Relaxed structures from a DFT study of interstitial N at the Σ3 (112)[1-10] symmetric tilt grain boundary in L12 Al3Sc

They can include metastable forms and reference structures, such as a clean host or a free molecule. Learned potentials proposed many of the starting structures, and made any amorphous part.

A periodic cell (Al180NSc60), relaxed in r2SCAN with the first 40 atoms held:
241
Lattice="11.5587 7.0782 0 -11.5587 7.0782 0 0 0 25.6101" pbc="T T T"
Sc 0 2.244 0.125
Sc 0 9.322 0.125
Al -7.167 4.613 0.354
Al -4.392 4.613 0.354
Al 4.392 4.613 0.354
Al 7.167 4.613 0.354
Al -1.486 4.699 0.416
Al 1.485 4.699 0.416
Al -1.486 11.777 0.416
Al 1.485 11.777 0.416
Sc -2.957 2.21 0.86
Sc 2.957 2.21 0.86
Al -5.78 9.195 0.866
Al 5.779 9.195 0.866
Sc -2.957 9.288 0.86
Sc 2.957 9.288 0.86
Al -10.169 7.025 1.826
Al -1.39 7.025 1.826
Al 1.39 7.025 1.826
Al 10.169 7.025 1.826
Al -7.186 6.944 1.862
Al -4.374 6.944 1.862
Al 4.373 6.943 1.862
Al 7.185 6.943 1.862
Al -5.78 4.835 23.697
Sc -2.883 4.805 23.654
Sc 2.883 4.805 23.654
Al 5.779 4.835 23.697
Sc -2.883 11.883 23.654
Sc 2.883 11.883 23.654
Al 0 4.733 23.753
Al 0 11.811 23.753
Al -9.997 7.127 24.718
Al -1.562 7.127 24.718
Al 1.562 7.127 24.718
Al 9.997 7.127 24.718
Al -7.208 7.172 24.718
Al -4.351 7.172 24.718
Al 4.351 7.172 24.718
Al 7.208 7.172 24.718
Al -2.898 4.568 2.746
Al 2.902 4.568 2.745
Al -2.898 11.646 2.746
Al 2.904 11.647 2.744
Sc -5.777 4.561 2.778
Sc 0.002 4.614 2.779
Sc 5.781 4.56 2.777
Sc 0.003 11.692 2.779
Al -1.42 2.217 3.412
Al 1.425 2.218 3.413
Al -1.421 9.295 3.411
Al 1.426 9.297 3.411
Al -7.22 9.276 3.473
Al -4.333 9.277 3.473
Al 4.338 9.275 3.47
Al 7.227 9.277 3.472
Sc -8.671 6.962 4.36
Al -5.775 6.957 4.356
Sc -2.88 6.963 4.36
Al 0.003 6.978 4.351
Sc 2.887 6.96 4.356
Al 5.782 6.957 4.355
Sc 8.679 6.962 4.357
Al 0.005 14.058 4.353
Al -7.219 4.606 5.229
Al -4.326 4.606 5.229
Al -1.439 4.617 5.227
Al 1.45 4.616 5.224
Al 4.338 4.605 5.229
Al 7.231 4.605 5.227
Al -1.438 11.696 5.224
Al 1.45 11.694 5.223
Al -2.873 2.247 5.988
Al 2.888 2.248 5.994
Sc 0.008 2.253 5.982
Sc -5.773 9.309 6.003
Al -2.875 9.326 5.987
Sc 0.004 9.33 5.976
Al 2.887 9.326 5.985
Sc 5.785 9.308 5.997
Al -7.224 6.946 6.862
Al -4.32 6.946 6.862
Al 4.332 6.944 6.857
Al 7.239 6.947 6.858
Al -10.111 6.962 6.875
Al -1.432 6.959 6.873
Al 1.445 6.957 6.87
Al 10.13 6.962 6.873
Al -5.771 4.584 7.75
Sc -2.884 4.601 7.772
Al 0.007 4.612 7.756
Sc 2.901 4.6 7.767
Al 5.787 4.582 7.755
Sc -2.883 11.681 7.762
Al 0.008 11.693 7.752
Sc 2.902 11.678 7.761
Al -1.424 2.238 8.482
Al 1.442 2.243 8.492
Al -7.221 9.292 8.478
Al -4.318 9.29 8.474
Al -1.425 9.313 8.479
Al 1.44 9.313 8.474
Al 4.334 9.289 8.465
Al 7.234 9.289 8.466
Sc -5.766 6.938 9.338
Sc 5.787 6.944 9.332
Al -8.642 6.947 9.377
Al -2.889 6.94 9.396
Al 2.908 6.941 9.381
Al 8.666 6.947 9.379
Sc 0.009 6.976 9.407
Sc 0.014 14.062 9.423
Al -1.476 4.679 10.403
Al 1.505 4.69 10.402
Al -1.488 11.767 10.372
Al 1.502 11.758 10.368
Al -7.196 4.651 10.481
Al -4.346 4.656 10.491
Al 4.371 4.652 10.471
Al 7.211 4.653 10.478
Sc -2.892 2.258 10.838
Sc 2.89 9.337 10.841
Sc 2.889 2.26 10.866
Al -5.762 9.311 10.886
Sc -2.871 9.341 10.851
Al 5.782 9.318 10.885
Al 0.006 9.417 10.945
Al -0.001 2.362 10.977
Al -9.965 6.973 11.899
Al -7.189 6.97 11.915
Al -4.334 6.975 11.92
Al -1.539 7.002 11.935
Al 1.558 7.014 11.919
Al 4.374 6.995 11.899
Al 7.215 6.978 11.913
Al 9.996 7.024 11.918
Sc 0.001 11.906 12.924
Sc 0.061 4.778 13.038
Al -7.125 9.528 13.137
Al 1.486 2.318 13.227
Al -1.524 2.365 13.22
Al -1.474 9.432 13.224
Al -4.38 9.533 13.158
Al 1.487 9.469 13.211
Al 4.394 9.544 13.154
Al 7.165 9.541 13.155
Sc 3.015 4.889 13.596
Sc -2.945 4.855 13.678
Al -5.77 4.959 13.67
Al 5.827 4.978 13.659
Sc -2.941 11.932 13.662
Sc 2.963 11.938 13.668
N 1.516 3.701 14.609
Al -10.185 7.106 14.618
Al 10.158 7.111 14.632
Al -7.195 7.216 14.646
Al 1.399 7.194 14.624
Al -1.36 7.109 14.655
Al -4.371 7.216 14.665
Al 4.407 7.223 14.659
Al 7.201 7.216 14.667
Al 2.903 2.561 15.525
Al 2.898 9.587 15.547
Sc -0.035 2.444 15.588
Al -2.924 2.507 15.559
Sc -5.789 9.608 15.578
Al -2.902 9.59 15.551
Sc -0.004 9.556 15.586
Sc 5.773 9.602 15.582
Al 1.365 4.891 16.147
Al -1.431 11.936 16.229
Al 1.424 11.942 16.223
Al -7.23 4.888 16.278
Al -4.348 4.884 16.275
Al -1.473 4.859 16.251
Al 4.362 4.89 16.284
Al 7.226 4.883 16.277
Sc -8.691 7.219 17.14
Al -0.02 7.188 17.145
Sc 2.878 7.18 17.141
Al -0.01 0.088 17.168
Al -5.798 7.212 17.152
Sc -2.897 7.203 17.163
Al 5.782 7.202 17.159
Sc 8.674 7.196 17.168
Al -1.465 2.456 18.047
Al 1.435 2.458 18.038
Al -1.452 9.542 18.032
Al 1.442 9.537 18.026
Al -7.226 9.563 18.045
Al -4.337 9.555 18.038
Al 4.326 9.55 18.03
Al 7.216 9.551 18.039
Al -2.89 4.833 18.799
Sc -0.001 4.819 18.761
Al 2.888 4.812 18.775
Sc 5.779 4.847 18.807
Sc -5.786 4.853 18.802
Al -2.883 11.907 18.797
Sc -0.003 11.901 18.788
Al 2.877 11.912 18.788
Al -10.123 7.194 19.67
Al -7.238 7.21 19.66
Al -4.334 7.212 19.668
Al -1.445 7.193 19.673
Al 1.438 7.18 19.657
Al 4.323 7.204 19.659
Al 7.227 7.21 19.669
Al 10.114 7.194 19.68
Sc -2.902 2.474 20.577
Al -0.006 2.465 20.554
Sc 2.891 2.473 20.564
Al -0.005 9.541 20.552
Sc 2.887 9.546 20.565
Al -5.781 9.567 20.556
Sc -2.897 9.553 20.577
Al 5.772 9.569 20.555
Al -1.433 4.838 21.282
Al 1.43 4.837 21.279
Al -7.234 4.863 21.274
Al -4.333 4.864 21.277
Al 4.326 4.864 21.277
Al 7.226 4.862 21.28
Al -1.432 11.916 21.287
Al 1.431 11.916 21.284
Sc -5.781 7.209 22.143
Sc 5.777 7.211 22.142
Sc -0.002 0.101 22.213
Al -8.658 7.205 22.189
Al -2.904 7.204 22.189
Sc 0.001 7.177 22.205
Al 2.901 7.202 22.189
Al 8.653 7.206 22.193
Al -1.495 2.385 23.182
Al 1.491 2.385 23.178
Al -1.495 9.461 23.181
Al 1.492 9.461 23.177
Al -7.201 9.495 23.285
Al -4.362 9.496 23.292
Al 4.355 9.495 23.288
Al 7.197 9.496 23.29

A periodic cell (Al180NSc60), relaxed in r2SCAN with the first 40 atoms held:
241
Lattice="11.5587 7.0782 0 -11.5587 7.0782 0 0 0 25.6101" pbc="T T T"
Sc 0 2.244 0.125
Sc 0 9.322 0.125
Al -7.167 4.613 0.354
Al -4.392 4.613 0.354
Al 4.392 4.613 0.354
Al 7.167 4.613 0.354
Al -1.486 4.699 0.416
Al 1.485 4.699 0.416
Al -1.486 11.777 0.416
Al 1.485 11.777 0.416
Sc -2.957 2.21 0.86
Sc 2.957 2.21 0.86
Al -5.78 9.195 0.866
Al 5.779 9.195 0.866
Sc -2.957 9.288 0.86
Sc 2.957 9.288 0.86
Al -10.169 7.025 1.826
Al -1.39 7.025 1.826
Al 1.39 7.025 1.826
Al 10.169 7.025 1.826
Al -7.186 6.944 1.862
Al -4.374 6.944 1.862
Al 4.373 6.943 1.862
Al 7.185 6.943 1.862
Al -5.78 4.835 23.697
Sc -2.883 4.805 23.654
Sc 2.883 4.805 23.654
Al 5.779 4.835 23.697
Sc -2.883 11.883 23.654
Sc 2.883 11.883 23.654
Al 0 4.733 23.753
Al 0 11.811 23.753
Al -9.997 7.127 24.718
Al -1.562 7.127 24.718
Al 1.562 7.127 24.718
Al 9.997 7.127 24.718
Al -7.208 7.172 24.718
Al -4.351 7.172 24.718
Al 4.351 7.172 24.718
Al 7.208 7.172 24.718
Al -2.903 4.57 2.738
Al 2.901 4.57 2.735
Al -2.9 11.647 2.743
Al 2.9 11.647 2.742
Sc -5.782 4.561 2.774
Sc -0.002 4.613 2.771
Sc 5.78 4.559 2.772
Sc -0.001 11.692 2.776
Al -1.426 2.217 3.4
Al 1.421 2.218 3.401
Al -1.424 9.296 3.404
Al 1.421 9.298 3.406
Al -7.223 9.276 3.463
Al -4.337 9.278 3.468
Al 4.334 9.277 3.466
Al 7.219 9.278 3.467
Al -5.784 6.96 4.349
Al -0.002 6.982 4.34
Sc 2.883 6.962 4.349
Al 5.779 6.961 4.348
Al -0.002 14.056 4.345
Sc -8.678 6.961 4.351
Sc -2.889 6.964 4.351
Sc 8.674 6.963 4.351
Al -7.231 4.609 5.225
Al -4.341 4.608 5.215
Al -1.452 4.614 5.202
Al 1.442 4.613 5.198
Al 4.336 4.607 5.207
Al 7.226 4.608 5.221
Al -1.447 11.695 5.219
Al 1.443 11.694 5.219
Al -2.886 2.246 5.978
Sc -0.005 2.249 5.959
Al 2.877 2.246 5.972
Sc -5.786 9.314 5.992
Al -2.887 9.33 5.978
Sc -0.003 9.332 5.97
Al 2.88 9.329 5.981
Sc 5.778 9.314 5.993
Al -4.342 6.954 6.847
Al -1.45 6.966 6.848
Al 1.439 6.965 6.844
Al 4.334 6.954 6.84
Al -7.24 6.95 6.854
Al -10.123 6.959 6.861
Al 7.231 6.952 6.851
Al 10.117 6.963 6.861
Al -5.789 4.59 7.745
Sc -2.912 4.606 7.726
Al -0.008 4.609 7.694
Sc 2.901 4.604 7.695
Al 5.779 4.592 7.738
Al -0.004 11.689 7.745
Sc -2.896 11.685 7.759
Sc 2.888 11.68 7.765
Al -1.439 2.24 8.463
Al 1.427 2.242 8.459
Al -7.24 9.3 8.463
Al -4.343 9.299 8.464
Al -1.442 9.319 8.469
Al 1.43 9.311 8.475
Al 4.328 9.29 8.465
Al 7.226 9.296 8.467
Sc 5.778 6.949 9.326
Sc -5.793 6.95 9.328
Al 2.904 6.927 9.362
Al -8.663 6.957 9.383
Al -2.926 6.959 9.355
Sc -0.024 6.967 9.36
Al 8.654 6.957 9.38
Sc -0.003 14.046 9.396
Al 1.432 4.637 10.167
Al -1.508 4.674 10.258
Al 4.329 4.67 10.433
Al -1.504 11.771 10.37
Al 1.492 11.762 10.375
Al -7.201 4.663 10.486
Al -4.364 4.663 10.454
Al 7.185 4.662 10.467
Sc -2.878 2.281 10.848
Sc 2.864 2.293 10.849
Sc 2.893 9.339 10.85
Sc -2.905 9.354 10.84
Al -0.01 2.315 10.936
Al -5.798 9.333 10.889
Al 5.785 9.327 10.894
Al -0.012 9.403 10.936
Al 1.509 7.103 11.779
Al -10.008 7.036 11.91
Al -7.222 6.986 11.917
Al -4.383 6.976 11.911
Al -1.644 7.017 11.874
Al 4.401 6.995 11.914
Al 7.219 6.983 11.915
Al 10.004 7.029 11.911
Sc -0.027 4.786 12.781
Sc -0.002 11.922 12.918
Al -1.502 2.354 13.233
Al 1.489 2.371 13.229
Al -1.467 9.436 13.207
Al -7.17 9.521 13.163
Al -4.396 9.539 13.16
Al 1.492 9.507 13.218
Al 4.384 9.527 13.175
Al 7.172 9.541 13.164
N 1.389 6.101 13.323
Sc -2.958 4.869 13.697
Sc 2.97 4.866 13.733
Al -5.776 4.965 13.675
Al 5.815 4.977 13.686
Sc -2.939 11.936 13.67
Sc 2.964 11.953 13.675
Al -10.163 7.135 14.637
Al 10.185 7.125 14.637
Al -1.431 7.15 14.64
Al -7.182 7.217 14.672
Al -4.375 7.216 14.678
Al 4.436 7.223 14.709
Al 7.213 7.22 14.675
Al 1.452 7.238 14.768
Al -2.889 2.519 15.568
Sc 0.008 2.478 15.592
Al 2.901 2.494 15.569
Sc -0.003 9.544 15.583
Sc -5.784 9.608 15.589
Al -2.902 9.583 15.552
Al 2.922 9.586 15.556
Sc 5.801 9.611 15.593
Al -1.401 4.869 16.24
Al -1.418 11.938 16.224
Al 1.433 11.938 16.219
Al -7.215 4.884 16.286
Al -4.327 4.888 16.293
Al 4.365 4.88 16.323
Al 7.239 4.882 16.289
Al 1.48 4.812 16.386
Al 0.007 0.102 17.163
Sc -8.671 7.19 17.177
Al -5.775 7.205 17.169
Sc -2.879 7.196 17.18
Al 0.003 7.164 17.17
Sc 2.909 7.186 17.203
Al 5.803 7.207 17.181
Sc 8.688 7.197 17.176
Al -1.439 2.464 18.041
Al -1.438 9.534 18.035
Al 1.45 9.531 18.032
Al -7.222 9.551 18.048
Al -4.33 9.55 18.041
Al 4.342 9.553 18.041
Al 7.236 9.554 18.047
Al 1.448 2.457 18.055
Sc -5.777 4.848 18.813
Al -2.882 4.831 18.806
Sc -0.007 4.822 18.833
Al 2.889 4.82 18.832
Sc 5.794 4.847 18.824
Al -2.872 11.908 18.802
Sc 0.009 11.899 18.784
Al 2.887 11.906 18.798
Al -10.114 7.189 19.686
Al -7.228 7.207 19.675
Al -4.326 7.21 19.676
Al -1.442 7.2 19.692
Al 1.44 7.196 19.692
Al 4.338 7.209 19.684
Al 7.243 7.21 19.677
Al 10.127 7.194 19.684
Sc -2.889 2.477 20.58
Al 0.005 2.461 20.572
Sc 2.901 2.47 20.588
Al 0.002 9.543 20.562
Al -5.774 9.569 20.567
Sc -2.891 9.554 20.579
Sc 2.896 9.551 20.576
Al 5.784 9.572 20.57
Al -1.432 4.836 21.3
Al 1.435 4.835 21.299
Al -7.227 4.863 21.282
Al -4.328 4.865 21.282
Al 4.339 4.859 21.292
Al 7.236 4.863 21.283
Al -1.427 11.917 21.287
Al 1.434 11.915 21.287
Sc -5.778 7.211 22.148
Sc 5.785 7.211 22.149
Sc 0.003 0.099 22.219
Al -8.652 7.204 22.198
Al -2.902 7.208 22.196
Sc 0.002 7.178 22.216
Al 2.906 7.207 22.199
Al 8.66 7.207 22.195
Al -1.494 2.385 23.187
Al 1.494 2.384 23.188
Al -1.494 9.463 23.186
Al 1.495 9.463 23.186
Al -7.198 9.496 23.305
Al -4.358 9.497 23.296
Al 4.358 9.496 23.298
Al 7.199 9.497 23.297

A periodic cell (Al180NSc60), relaxed in r2SCAN with the first 40 atoms held:
241
Lattice="11.5587 7.0782 0 -11.5587 7.0782 0 0 0 25.6101" pbc="T T T"
Sc 0 2.244 0.125
Sc 0 9.322 0.125
Al -7.167 4.613 0.354
Al -4.392 4.613 0.354
Al 4.392 4.613 0.354
Al 7.167 4.613 0.354
Al -1.486 4.699 0.416
Al 1.485 4.699 0.416
Al -1.486 11.777 0.416
Al 1.485 11.777 0.416
Sc -2.957 2.21 0.86
Sc 2.957 2.21 0.86
Al -5.78 9.195 0.866
Al 5.779 9.195 0.866
Sc -2.957 9.288 0.86
Sc 2.957 9.288 0.86
Al -10.169 7.025 1.826
Al -1.39 7.025 1.826
Al 1.39 7.025 1.826
Al 10.169 7.025 1.826
Al -7.186 6.944 1.862
Al -4.374 6.944 1.862
Al 4.373 6.943 1.862
Al 7.185 6.943 1.862
Al -5.78 4.835 23.697
Sc -2.883 4.805 23.654
Sc 2.883 4.805 23.654
Al 5.779 4.835 23.697
Sc -2.883 11.883 23.654
Sc 2.883 11.883 23.654
Al 0 4.733 23.753
Al 0 11.811 23.753
Al -9.997 7.127 24.718
Al -1.562 7.127 24.718
Al 1.562 7.127 24.718
Al 9.997 7.127 24.718
Al -7.208 7.172 24.718
Al -4.351 7.172 24.718
Al 4.351 7.172 24.718
Al 7.208 7.172 24.718
Al -2.898 4.574 2.743
Al 2.904 4.575 2.745
Al -2.897 11.652 2.746
Al 2.903 11.654 2.744
Sc -5.778 4.565 2.777
Sc 0.004 4.618 2.779
Sc 5.783 4.564 2.777
Sc 0.003 11.697 2.781
Al -1.42 2.223 3.407
Al 1.427 2.224 3.411
Al -1.418 9.3 3.408
Al 1.426 9.302 3.41
Al -7.219 9.282 3.469
Al -4.331 9.283 3.471
Al 4.337 9.28 3.468
Al 7.226 9.282 3.468
Sc -8.672 6.973 4.358
Al -5.777 6.968 4.351
Sc -2.88 6.972 4.356
Al 0.003 6.984 4.35
Sc 2.886 6.97 4.362
Al 5.781 6.965 4.354
Sc 8.68 6.97 4.355
Al 0.005 14.065 4.353
Al -7.223 4.618 5.224
Al -4.329 4.618 5.22
Al -1.438 4.629 5.218
Al 1.45 4.625 5.227
Al 4.34 4.618 5.229
Al 7.234 4.618 5.226
Al -1.436 11.708 5.227
Al 1.449 11.706 5.223
Al -2.877 2.258 5.982
Sc 0.006 2.266 5.98
Al 2.891 2.262 5.992
Sc -5.77 9.323 5.997
Al -2.873 9.338 5.987
Sc 0.009 9.338 5.977
Al 2.89 9.339 5.988
Sc 5.785 9.324 5.993
Al -10.112 6.978 6.876
Al -7.225 6.964 6.858
Al -4.323 6.965 6.854
Al -1.431 6.973 6.868
Al 1.445 6.963 6.879
Al 4.337 6.963 6.858
Al 7.242 6.966 6.855
Al 10.13 6.979 6.874
Al -5.775 4.603 7.743
Sc -2.894 4.621 7.74
Al 5.793 4.606 7.747
Al -0.002 4.607 7.767
Sc 2.904 4.616 7.773
Sc -2.883 11.703 7.765
Al 0.009 11.712 7.752
Sc 2.901 11.697 7.755
Al -1.429 2.271 8.47
Al 1.449 2.254 8.475
Al -7.21 9.307 8.47
Al -4.319 9.311 8.471
Al -1.422 9.331 8.478
Al 1.441 9.333 8.477
Al 4.341 9.315 8.465
Al 7.238 9.317 8.47
Sc -5.77 6.961 9.33
Sc 5.801 6.972 9.328
Al -8.641 6.965 9.379
Al -2.9 6.967 9.373
Sc 0.01 6.983 9.417
Al 2.935 6.984 9.384
Al 8.677 6.976 9.389
Sc 0.018 14.097 9.43
Al -1.527 4.711 10.327
Al -7.19 4.672 10.447
Al 4.421 4.674 10.417
Al 1.562 4.766 10.373
Al -1.478 11.785 10.361
Al 1.494 11.787 10.358
Al -4.358 4.669 10.451
Al 7.223 4.674 10.482
Sc -2.868 9.361 10.849
Sc 2.892 9.38 10.846
Sc -2.869 2.292 10.857
Sc 2.897 2.3 10.88
Al -5.753 9.328 10.895
Al 5.785 9.343 10.893
Al 0.008 9.433 10.947
Al -0.016 2.405 10.975
N 1.362 3.588 11.862
Al -9.981 7.011 11.929
Al -7.188 6.963 11.92
Al -4.349 6.977 11.911
Al -1.587 7.032 11.913
Al 4.332 6.971 11.884
Al 7.203 6.989 11.918
Al 9.999 7.027 11.926
Al 1.572 7.084 11.909
Sc -0.024 4.823 12.934
Sc -0.001 11.888 12.916
Al -1.476 9.445 13.223
Al 1.487 9.45 13.227
Al -7.115 9.493 13.179
Al -4.377 9.526 13.167
Al 4.389 9.511 13.163
Al 7.162 9.531 13.169
Al 1.48 2.289 13.266
Al -1.531 2.35 13.261
Sc 2.925 4.79 13.547
Al -5.783 4.946 13.675
Sc -2.979 4.861 13.684
Al 5.77 4.935 13.666
Sc -2.964 11.934 13.66
Sc 2.959 11.927 13.666
Al -10.203 7.05 14.649
Al -1.398 7.12 14.633
Al 1.396 7.098 14.615
Al 10.156 7.108 14.643
Al 4.36 7.178 14.643
Al -7.185 7.195 14.67
Al -4.374 7.198 14.669
Al 7.173 7.195 14.665
Al 2.908 2.512 15.532
Sc -0.011 2.43 15.591
Al -2.917 2.498 15.568
Sc -0.003 9.516 15.589
Sc -5.762 9.571 15.601
Al -2.897 9.575 15.555
Al 2.897 9.568 15.553
Sc 5.769 9.578 15.586
Al -1.43 4.839 16.224
Al 1.415 4.839 16.184
Al -1.425 11.917 16.22
Al 1.423 11.907 16.233
Al -7.227 4.864 16.282
Al -4.345 4.866 16.285
Al 4.321 4.855 16.252
Al 7.215 4.866 16.273
Sc -8.688 7.189 17.149
Al -0.014 0.079 17.173
Al -5.783 7.185 17.169
Sc -2.885 7.181 17.163
Al -0.002 7.153 17.154
Sc 2.877 7.178 17.158
Al 5.77 7.179 17.153
Sc 8.664 7.176 17.166
Al -1.455 2.446 18.034
Al 1.44 2.45 18.026
Al -7.228 9.535 18.036
Al -4.333 9.536 18.041
Al -1.446 9.523 18.032
Al 1.44 9.52 18.031
Al 4.325 9.534 18.034
Al 7.216 9.536 18.039
Sc -5.786 4.833 18.808
Al -2.886 4.814 18.794
Sc -0.002 4.81 18.779
Al 2.877 4.817 18.785
Sc 5.772 4.833 18.799
Al -2.888 11.893 18.796
Sc -0.005 11.887 18.788
Al 2.876 11.896 18.793
Al -10.125 7.183 19.674
Al -7.238 7.197 19.665
Al -4.33 7.197 19.668
Al -1.441 7.182 19.676
Al 1.436 7.178 19.673
Al 4.323 7.194 19.662
Al 7.226 7.195 19.666
Al 10.112 7.182 19.678
Sc -2.899 2.465 20.573
Al -0.004 2.455 20.552
Sc 2.888 2.465 20.566
Sc -2.896 9.542 20.572
Al -0.004 9.532 20.556
Sc 2.889 9.541 20.569
Al -5.785 9.56 20.556
Al 5.773 9.561 20.559
Al -1.434 4.83 21.284
Al 1.43 4.831 21.283
Al -7.233 4.855 21.279
Al -4.331 4.856 21.278
Al 4.327 4.854 21.277
Al 7.226 4.854 21.277
Al -1.435 11.908 21.286
Al 1.43 11.909 21.285
Sc -5.781 7.205 22.142
Sc 5.777 7.205 22.14
Sc -0.002 0.096 22.211
Al -8.657 7.201 22.19
Al -2.904 7.201 22.19
Sc -0.001 7.173 22.213
Al 2.901 7.199 22.189
Al 8.652 7.201 22.19
Al -1.496 2.382 23.18
Al 1.493 2.383 23.178
Al -1.496 9.46 23.18
Al 1.492 9.461 23.178
Al -7.201 9.495 23.282
Al -4.362 9.495 23.288
Al 4.357 9.493 23.285
Al 7.197 9.494 23.29
